Relaxed structures: Ge/Al0.6875Ga0.3125As on AlAs(110)

Each layer is strained to the substrate's lattice, and an alloy is one quasirandom cell.

Bulk Al0.6875Ga0.3125As, strained in its (110) plane (11 Al, 16 As and 5 Ga atoms), relaxed in r2SCAN+rVV10:
32
Lattice="8.0115 0 0 0 11.33 0 0 0 8.0021" pbc="T T T"
As 6.011 4.248 0.999
As 2.002 4.25 1
Al 4.008 5.663 1.002
Al 8.01 5.668 1.001
As 2.004 9.913 1.002
As 6.008 9.915 1
Al 0.001 11.324 0.998
Al 4.005 11.327 0.999
As 0 1.416 2.999
As 4.006 1.414 3
Al 2.005 2.832 3.002
Al 6.007 2.832 3.002
As 0.002 7.081 3
As 4.003 7.083 3
Al 2 8.497 3.001
Ga 6.01 8.496 3.002
Al 4.004 0.002 5.003
As 6.011 4.249 5.002
As 2 4.251 5.001
Ga 4.007 5.667 5.001
Al 8.01 5.67 5
As 2.005 9.914 4.999
As 6.006 9.915 5.001
Ga 0 11.326 5.003
As -0.001 1.418 7.003
As 4.007 1.416 7.003
Al 2.005 2.832 7.001
Al 6.007 2.832 7.001
As 0 7.079 7.002
As 4.006 7.082 7.003
Ga 2.001 8.498 7
Ga 6.011 8.497 7

A superlattice of the two layers (22 Al, 32 As, 10 Ga and 64 Ge atoms), relaxed in r2SCAN:
128
Lattice="8.0115 0 0 0 11.33 0 0 0 31.9711" pbc="T T T"
Ge 0 0.023 1.03
Ge 4.006 0.022 1.037
Ge 2.002 4.277 0.954
Ge 6.01 4.278 0.955
Ge 0 5.689 1.038
Ge 4.006 5.688 1.033
Ge 2.003 9.942 0.968
Ge 6.009 9.943 0.966
Ge 0 1.514 2.983
Ge 4.006 1.515 2.986
Ge 2.003 2.931 2.993
Ge 6.009 2.931 2.994
Ge 0 7.176 2.985
Ge 4.006 7.175 2.982
Ge 2.003 8.588 3.001
Ge 6.009 8.588 3
Ge 0 0.082 4.977
Ge 4.006 0.082 4.979
Ge 2.003 4.33 4.997
Ge 6.009 4.33 4.997
Ge 0 5.745 4.979
Ge 4.006 5.745 4.978
Ge 2.003 9.998 4.998
Ge 6.009 9.998 4.997
Ge 0 1.499 6.978
Ge 4.006 1.499 6.978
Ge 2.003 2.913 6.993
Ge 6.009 2.913 6.993
Ge 0 7.163 6.977
Ge 4.006 7.163 6.977
Ge 2.003 8.578 6.992
Ge 6.009 8.578 6.992
Ge 0 0.081 8.974
Ge 4.006 0.081 8.974
Ge 2.003 4.332 8.989
Ge 6.009 4.332 8.989
Ge 0 5.746 8.975
Ge 4.006 5.746 8.975
Ge 2.003 9.996 8.989
Ge 6.009 9.996 8.989
Ge 0 1.5 10.969
Ge 4.006 1.501 10.968
Ge 2.003 2.915 10.988
Ge 6.009 2.915 10.988
Ge 0 7.165 10.968
Ge 4.006 7.165 10.969
Ge 2.003 8.58 10.988
Ge 6.009 8.579 10.988
Ge 0 0.097 12.968
Ge 4.006 0.097 12.967
Ge 2.003 4.348 12.981
Ge 6.009 4.348 12.98
Ge 0 5.762 12.968
Ge 4.006 5.762 12.969
Ge 2.003 10.013 12.98
Ge 6.009 10.013 12.981
Ge 2.003 2.85 14.923
Ge 6.009 2.851 14.921
Ge 2.003 8.515 14.921
Ge 6.009 8.516 14.924
Ge -0.001 1.441 15.008
Ge 4.007 1.441 15.007
Ge 0 7.107 15.007
Ge 4.006 7.107 15.009
As 2.002 4.194 16.992
As 6.01 4.192 16.991
Al 4.008 5.618 16.97
Al 8.01 5.622 16.969
As 2.004 9.858 16.991
As 6.008 9.861 16.989
Al 0.002 11.284 16.973
Al 4.004 11.286 16.971
As 0 1.335 18.995
As 4.005 1.334 18.996
Al 2.004 2.742 18.977
Al 6.007 2.741 18.976
As 0.002 6.997 18.994
As 4.002 6.998 18.994
Al 2 8.408 18.977
Ga 6.009 8.407 18.975
As 2 4.174 20.966
As 6.011 4.172 20.966
Ga 4.007 5.589 20.988
Al 8.01 5.59 20.986
As 2.006 9.839 20.964
As 6.005 9.839 20.967
Ga -0.001 11.247 20.989
Al 4.004 11.254 20.989
As -0.001 1.344 22.981
As 4.007 1.342 22.98
Al 2.004 2.755 22.963
Al 6.007 2.755 22.964
As 0 7.004 22.98
As 4.006 7.006 22.983
Ga 2.002 8.421 22.962
Ga 6.01 8.42 22.963
As 2.001 4.175 24.958
As 6.011 4.174 24.957
Al 4.007 5.584 24.976
Al 8.01 5.59 24.976
As 2.004 9.838 24.963
As 6.008 9.841 24.958
Al 0.001 11.247 24.97
Al 4.005 11.25 24.971
As 0 1.341 26.966
As 4.006 1.339 26.97
Al 2.004 2.753 26.951
Al 6.007 2.752 26.951
As 0.002 7.005 26.973
As 4.003 7.006 26.969
Al 2 8.418 26.956
Ga 6.009 8.418 26.954
As 1.999 4.171 28.94
As 6.011 4.169 28.941
As 2.006 9.828 28.947
As 6.005 9.827 28.949
Ga 4.007 5.584 28.968
Al 8.01 5.584 28.968
Ga -0.001 11.232 28.959
Al 4.004 11.237 28.96
As 0 1.366 30.938
As 4.007 1.363 30.941
As 4.006 7.041 30.949
Al 2.005 2.792 30.963
Al 6.006 2.792 30.964
As 0 7.037 30.951
Ga 2.001 8.474 30.996
Ga 6.011 8.473 30.995
